Relaxed structures: Pmc21 AlGaN2(110) [wurtzite (10-10)] on P63/mmc MoTe2(0001)

2 cells of AlGaN2(110) on 6 of MoTe2(0001), with [1-10] along [1-100]; the film is strained by +4.5% and −2.2% in the plane and −0.2% along its normal. The learned potential PET-MAD placed the film on the substrate, for up to three pairs of terminations. DFT then relaxed up to 6 Å on each side of the interface, with the rest of the substrate held and the rest of the film rigid, and the same atoms of each slab alone.

The interface (28 Al, 28 Ga, 24 Mo, 56 N and 48 Te atoms), relaxed in r2SCAN+rVV10:
184
Lattice="0 6.1415 0 -10.6375 0 0 0 0 60.48" pbc="T T F"
Te -8.87 1.024 7.868
Te -5.324 1.024 7.868
Te -1.778 1.024 7.868
Te -7.097 4.094 7.868
Te -3.551 4.094 7.868
Te -0.005 4.094 7.868
Mo -7.099 2.048 9.657
Mo -3.553 2.048 9.657
Mo -0.007 2.048 9.657
Mo -8.871 5.119 9.657
Mo -5.326 5.119 9.657
Mo -1.78 5.119 9.657
Te -8.87 1.024 11.451
Te -5.325 1.024 11.451
Te -1.779 1.024 11.451
Te -7.098 4.094 11.451
Te -3.552 4.094 11.451
Te -0.006 4.094 11.451
Te -7.092 2.047 14.929
Te -3.546 2.047 14.929
Te 0 2.047 14.929
Te -8.865 5.118 14.929
Te -5.319 5.118 14.929
Te -1.773 5.118 14.929
Mo -8.865 1.024 16.724
Mo -5.319 1.024 16.724
Mo -1.773 1.024 16.724
Mo -7.092 4.094 16.724
Mo -3.546 4.094 16.724
Mo 0 4.094 16.724
Te -7.092 2.047 18.52
Te -3.546 2.047 18.52
Te 0 2.047 18.52
Te -8.865 5.118 18.52
Te -5.319 5.118 18.52
Te -1.773 5.118 18.52
Te -8.865 1.024 22.049
Te -5.319 1.024 22.049
Te -1.773 1.024 22.049
Te -7.092 4.094 22.049
Te -3.546 4.094 22.049
Te 0 4.094 22.049
Mo -7.092 2.047 23.844
Mo -3.546 2.047 23.844
Mo 0 2.047 23.844
Mo -8.865 5.118 23.844
Mo -5.319 5.118 23.844
Mo -1.773 5.118 23.844
Te -8.865 1.024 25.639
Te -5.319 1.024 25.639
Te -1.773 1.024 25.639
Te -7.092 4.094 25.639
Te -3.546 4.094 25.639
Te 0 4.094 25.639
Te -7.098 2.029 29.123
Te -10.626 2.051 29.125
Te -3.56 2.056 29.101
Te -8.875 5.136 29.108
Te -5.313 5.125 29.121
Te -1.777 5.099 29.111
Mo -8.866 1.017 30.939
Mo -5.307 1.036 30.922
Mo -1.793 1.018 30.869
Mo -10.626 4.107 30.916
Mo -7.109 4.091 30.873
Mo -3.547 4.082 30.922
Te -3.52 2.035 32.704
Te -0.051 2.045 32.683
Te -7.077 2.078 32.721
Te -8.843 5.103 32.705
Te -5.354 5.108 32.676
Te -1.768 5.139 32.702
N -9.625 3.117 35.585
N -4.357 3.111 35.586
N -9.596 6.116 35.582
N -4.228 6.121 35.573
Al -6.135 3.046 35.7
Al -0.762 3.056 35.735
Ga -6.053 6.119 35.743
Ga -0.782 6.113 35.718
N -6.977 4.568 36.337
N -6.906 1.536 36.44
Ga -8.914 1.55 36.352
Ga -3.598 1.564 36.358
N -1.588 1.553 36.416
N -1.654 4.549 36.365
Al -8.912 4.603 36.359
Al -3.595 4.587 36.35
N -9.611 1.562 38.245
N -4.291 1.562 38.248
N -9.521 4.57 38.206
Ga -6.192 4.584 38.239
N -4.204 4.566 38.201
Ga -0.875 4.585 38.245
Al -6.211 1.528 38.256
Al -0.892 1.525 38.252
Ga -8.886 0.003 39.126
N -6.869 0.012 39.148
Ga -3.569 0 39.124
N -1.552 0.013 39.148
N -6.951 3.031 39.103
N -1.631 3.027 39.105
Al -8.894 3.055 39.117
Al -3.575 3.055 39.118
N -9.595 0.02 40.949
N -4.276 0.02 40.949
N -9.529 3.023 40.904
N -4.21 3.023 40.904
Ga -6.22 3.051 40.925
Ga -0.901 3.051 40.925
Al -6.217 6.131 40.936
Al -0.898 6.131 40.936
Al -8.876 1.517 41.838
N -6.935 1.486 41.826
Al -3.557 1.517 41.838
N -1.616 1.486 41.826
Ga -8.879 4.597 41.85
Ga -3.56 4.597 41.85
N -6.87 4.624 41.871
N -1.551 4.624 41.871
N -9.529 1.486 43.618
Ga -6.22 1.513 43.64
N -4.21 1.486 43.618
Ga -0.901 1.513 43.64
N -9.595 4.623 43.663
Al -6.217 4.593 43.651
N -4.276 4.623 43.663
Al -0.898 4.593 43.651
N -6.935 6.09 44.54
N -1.616 6.09 44.54
Ga -8.879 3.059 44.564
N -6.87 3.086 44.585
Ga -3.56 3.059 44.564
N -1.551 3.086 44.585
Al -8.876 6.12 44.552
Al -3.557 6.12 44.552
N -9.529 6.089 46.333
N -4.21 6.089 46.333
N -9.595 3.086 46.377
Al -6.217 3.055 46.365
N -4.276 3.086 46.377
Al -0.898 3.055 46.365
Ga -6.22 6.117 46.354
Ga -0.901 6.117 46.354
Ga -8.879 1.521 47.279
N -6.87 1.548 47.299
Ga -3.56 1.521 47.279
N -1.551 1.548 47.299
Al -8.876 4.582 47.267
N -6.935 4.552 47.254
Al -3.557 4.582 47.267
N -1.616 4.552 47.254
N -9.608 1.543 49.096
Al -6.234 1.522 49.087
N -4.29 1.543 49.096
Al -0.915 1.522 49.087
N -9.532 4.557 49.054
Ga -6.232 4.576 49.08
N -4.214 4.557 49.054
Ga -0.913 4.576 49.08
Al -8.865 3.044 49.936
Al -3.546 3.044 49.936
Ga -8.848 6.128 49.942
Ga -3.529 6.128 49.942
N -6.86 0.009 50.004
N -1.541 0.009 50.004
N -6.949 3.017 49.958
N -1.63 3.017 49.958
N -9.563 3.022 51.775
N -4.244 3.022 51.775
N -9.627 0.003 51.852
N -4.308 0.003 51.852
Ga -6.251 3.031 51.87
Ga -0.933 3.031 51.87
Al -6.245 6.133 51.87
Al -0.926 6.133 51.87
Al -8.732 1.508 52.411
Al -3.413 1.508 52.411
Ga -8.702 4.589 52.42
Ga -3.383 4.589 52.42
N -6.978 1.478 52.624
N -1.659 1.478 52.624
N -6.904 4.613 52.641
N -1.585 4.613 52.641

The strained slab of Pmc21 AlGaN2(110) [wurtzite (10-10)] alone (28 Al, 28 Ga and 56 N atoms), relaxed in r2SCAN+rVV10:
112
Lattice="0 6.1415 0 -10.6375 0 0 0 0 30.24" pbc="T T F"
N -9.651 3.1 6.588
N -4.333 3.1 6.588
N -9.574 6.106 6.578
N -4.255 6.106 6.578
Al -6.084 3.068 6.802
Al -0.766 3.068 6.802
Ga -6.054 6.129 6.789
Ga -0.735 6.129 6.789
Ga -8.922 1.547 7.343
Ga -3.603 1.547 7.343
Al -8.918 4.586 7.344
Al -3.6 4.586 7.344
N -6.912 1.554 7.446
N -1.593 1.554 7.446
N -6.978 4.573 7.368
N -1.66 4.574 7.368
N -9.527 4.567 9.216
N -4.208 4.567 9.216
Al -6.217 1.53 9.279
Al -0.899 1.53 9.279
N -9.618 1.56 9.261
N -4.3 1.56 9.261
Ga -6.197 4.592 9.27
Ga -0.878 4.592 9.27
Ga -8.898 0.001 10.137
Ga -3.579 0.001 10.137
N -6.958 3.034 10.123
N -1.64 3.034 10.123
Al -8.903 3.054 10.13
Al -3.585 3.054 10.13
N -6.879 0.017 10.169
N -1.56 0.017 10.169
N -9.538 3.027 11.922
N -4.219 3.027 11.922
Ga -6.229 3.054 11.943
Ga -0.91 3.054 11.943
N -9.604 0.023 11.967
N -4.285 0.023 11.967
Al -6.226 6.134 11.954
Al -0.907 6.134 11.954
N -6.944 1.489 12.844
N -1.625 1.489 12.844
Al -8.885 1.52 12.856
Al -3.566 1.52 12.856
Ga -8.888 4.6 12.868
N -6.879 4.627 12.889
Ga -3.569 4.6 12.868
N -1.56 4.627 12.889
N -9.538 1.489 14.636
N -4.219 1.489 14.636
Ga -6.229 1.516 14.658
Ga -0.91 1.516 14.658
N -9.604 4.627 14.681
Al -6.226 4.596 14.669
N -4.285 4.627 14.681
Al -0.907 4.596 14.669
Ga -8.888 3.062 15.582
N -6.879 3.089 15.603
Ga -3.569 3.062 15.582
N -1.56 3.089 15.603
Al -8.885 6.123 15.57
N -6.944 6.093 15.558
Al -3.566 6.123 15.57
N -1.625 6.093 15.558
N -9.604 3.089 17.395
Al -6.226 3.058 17.383
N -4.285 3.089 17.395
Al -0.907 3.058 17.383
N -9.538 6.092 17.35
Ga -6.229 6.12 17.372
N -4.219 6.092 17.35
Ga -0.91 6.12 17.372
Ga -8.888 1.524 18.296
Ga -3.569 1.524 18.296
N -6.879 1.551 18.317
N -1.56 1.551 18.317
Al -8.885 4.585 18.284
N -6.944 4.555 18.272
Al -3.566 4.585 18.284
N -1.625 4.555 18.272
N -9.618 1.547 20.113
Al -6.243 1.525 20.105
N -4.299 1.547 20.113
Al -0.924 1.525 20.105
N -9.542 4.561 20.072
Ga -6.241 4.579 20.098
N -4.223 4.561 20.072
Ga -0.923 4.579 20.098
N -6.869 0.012 21.022
N -1.551 0.012 21.022
Al -8.874 3.047 20.954
N -6.958 3.02 20.976
Al -3.556 3.047 20.954
N -1.639 3.02 20.976
Ga -8.857 6.131 20.96
Ga -3.538 6.131 20.96
N -9.572 3.025 22.793
N -4.253 3.025 22.793
N -9.636 0.006 22.87
N -4.317 0.006 22.87
Ga -6.261 3.034 22.888
Ga -0.942 3.034 22.888
Al -6.254 6.136 22.888
Al -0.935 6.136 22.888
Al -8.741 1.511 23.429
Al -3.422 1.511 23.429
Ga -8.711 4.592 23.438
Ga -3.392 4.592 23.438
N -6.987 1.481 23.641
N -1.668 1.481 23.641
N -6.913 4.617 23.659
N -1.594 4.617 23.659
